Relaxed crystal structures

YCr2ZrO6 (P21), relaxed in r2SCAN:
{"group": "P2_1", "cell": {"a": 5.065, "b": 5.663, "c": 7.365, "beta": 88.22}, "sites": [["Y", "2a", 0.724, 0.07, -0.0017], ["Zr", "2a", 0.7866, 0.9042, 0.4945], ["Cr", "2a", 0.2573, -0.0123, 0.7459], ["Cr", "2a", 0.2465, -0.0114, 0.2623], ["O", "2a", 0.8605, 0.4489, 0.996], ["O", "2a", 0.6011, 0.5531, 0.4997], ["O", "2a", 0.4238, 0.305, 0.7962], ["O", "2a", 0.072, 0.688, 0.6789], ["O", "2a", 0.939, 0.1732, 0.6809], ["O", "2a", 0.5788, 0.8045, 0.7963]]}

YMn2AlZr2N6 (Cm), relaxed in r2SCAN:
{"group": "Cm", "cell": {"a": 5.746, "b": 9.955, "c": 5.332, "beta": 90.34}, "sites": [["Y", "2a", 0, 0, 0], ["Zr", "4b", -0.0011, 0.3348, 1.0019], ["Al", "2a", 0.3409, 0, 0.451], ["Mn", "4b", 0.3381, 0.3319, 0.4606], ["N", "2a", 0.644, 0, 0.2847], ["N", "4b", 0.6876, 0.3435, 0.2918], ["N", "2a", 0.3562, 0, 0.7982], ["N", "4b", 0.3216, 0.3214, 0.8296]]}

YMn2GaZr2N6 (Cm), relaxed in r2SCAN:
{"group": "Cm", "cell": {"a": 5.766, "b": 9.98, "c": 5.355, "beta": 90.4}, "sites": [["Y", "2a", 0, 0, 0], ["Zr", "4b", 1.0012, 0.3331, 0.0038], ["Ga", "2a", 0.3386, 0, 0.4533], ["Mn", "4b", 0.3367, 0.3327, 0.4609], ["N", "2a", 0.6514, 0, 0.2816], ["N", "4b", 0.6811, 0.338, 0.286], ["N", "2a", 0.3568, 0, 0.8068], ["N", "4b", 0.3218, 0.3211, 0.8286]]}

YMn2GaZr2N6 (Cm), relaxed in HSE06:
{"group": "Cm", "cell": {"a": 5.763, "b": 9.987, "c": 5.375, "beta": 90.4}, "sites": [["Y", "2a", 0, 0, 0], ["Zr", "4b", 0.0002, 0.3337, 0.0011], ["Ga", "2a", 0.34, 0, 0.4494], ["Mn", "4b", 0.3379, 0.3321, 0.4604], ["N", "2a", 0.6497, 0, 0.2753], ["N", "4b", 0.6835, 0.3393, 0.2805], ["N", "2a", 0.3569, 0, 0.8035], ["N", "4b", 0.3216, 0.3212, 0.8313]]}

Li3YMn2Zr2N6 (Cm), relaxed in r2SCAN:
{"group": "Cm", "cell": {"a": 5.822, "b": 10.037, "c": 5.472, "beta": 89.46}, "sites": [["Y", "2a", 0, 0, 0], ["Zr", "4b", 0.0022, 0.3367, 0.9908], ["Li", "2a", 0.3685, 0, 0.4194], ["Li", "4b", 0.6736, 0.343, 0.6333], ["Mn", "4b", 0.3099, 0.3485, 0.4152], ["N", "2a", 0.6558, 0, 0.226], ["N", "4b", 0.6578, 0.3213, 0.254], ["N", "2a", 0.3399, 0, 0.7943], ["N", "4b", 0.3316, 0.3174, 0.783]]}

LiYFe2Zr2N6 (Cm), relaxed in r2SCAN:
{"group": "Cm", "cell": {"a": 5.754, "b": 9.992, "c": 5.272, "beta": 89.56}, "sites": [["Y", "2a", 0, 0, 0], ["Zr", "4b", -0.002, 0.3332, 0.0034], ["Li", "2a", 0.3437, 0, 0.4814], ["Fe", "4b", 0.3241, 0.3329, 0.4486], ["N", "2a", 0.6877, 0, 0.2987], ["N", "4b", 0.6441, 0.3149, 0.2919], ["N", "2a", 0.3554, 0, 0.8484], ["N", "4b", 0.3199, 0.3214, 0.8105]]}

Li2YMn2Zr2N6H (Cm), relaxed in r2SCAN:
{"group": "Cm", "cell": {"a": 5.789, "b": 10.169, "c": 5.412, "beta": 86.62}, "sites": [["Y", "2a", 0, 0, 0], ["Zr", "4b", 0.0028, 0.3297, 1.0235], ["H", "2a", 0.4728, 0, 0.6474], ["Li", "4b", 0.709, 0.3554, 0.6078], ["Mn", "4b", 0.3057, 0.3578, 0.4382], ["N", "2a", 0.6557, 0, 0.2397], ["N", "4b", 0.6482, 0.3142, 0.2573], ["N", "2a", 0.3509, 0, 0.794], ["N", "4b", 0.338, 0.3173, 0.7959]]}

Li3YCo2Zr2N6 (Cm), relaxed in r2SCAN:
{"group": "Cm", "cell": {"a": 5.854, "b": 9.967, "c": 5.335, "beta": 90.5}, "sites": [["Y", "2a", 0, 0, 0], ["Zr", "4b", -0.006, 0.3352, 0.9853], ["Li", "2a", 0.3856, 0, 0.4218], ["Li", "4b", 0.6657, 0.3419, 0.615], ["Co", "4b", 0.309, 0.3454, 0.3985], ["N", "2a", 0.6656, 0, 0.2265], ["N", "4b", 0.677, 0.3209, 0.2387], ["N", "2a", 0.339, 0, 0.786], ["N", "4b", 0.3365, 0.3183, 0.761]]}

Li3YMn2Zr2N6 (Pc), relaxed in r2SCAN:
{"group": "Pc", "cell": {"a": 16.567, "b": 3.31, "c": 5.742, "beta": 96.72}, "sites": [["Li", "2a", 0, 0.2425, 0], ["Li", "2a", 0.2505, 0.2477, 0.7511], ["Li", "2a", 0.3272, 0.2526, 0.1102], ["Y", "2a", 0.7602, 0.2426, 0.2533], ["Mn", "2a", 0.6079, 0.2927, 0.8657], ["Mn", "2a", 0.907, 0.2666, 0.635], ["Zr", "2a", 0.1223, 0.2531, 0.3749], ["Zr", "2a", 0.4516, 0.245, 0.4856], ["N", "2a", 0.0455, 0.2536, 0.6818], ["N", "2a", 0.1919, 0.2509, 0.0647], ["N", "2a", 0.3751, 0.2486, 0.793], ["N", "2a", 0.5195, 0.2526, 0.175], ["N", "2a", 0.6855, 0.2558, 0.5618], ["N", "2a", 0.8625, 0.2449, 0.9556]]}

Li3YMn2Zr2N6 (P3m1), relaxed in r2SCAN:
{"group": "P3m1", "cell": {"a": 3.327, "c": 16.698}, "sites": [["Zr", "1a", 0, 0, 0], ["Zr", "1a", 0, 0, 0.3269], ["Y", "1a", 0, 0, 0.6467], ["Li", "1b", "1/3", "2/3", 0.1283], ["Li", "1c", "2/3", "1/3", 0.2061], ["Li", "1c", "2/3", "1/3", 0.8805], ["Mn", "1c", "2/3", "1/3", 0.5024], ["Mn", "1b", "1/3", "2/3", 0.7897], ["N", "1c", "2/3", "1/3", 0.0653], ["N", "1b", "1/3", "2/3", 0.2483], ["N", "1c", "2/3", "1/3", 0.3869], ["N", "1b", "1/3", "2/3", 0.5687], ["N", "1c", "2/3", "1/3", 0.7432], ["N", "1b", "1/3", "2/3", 0.9218]]}
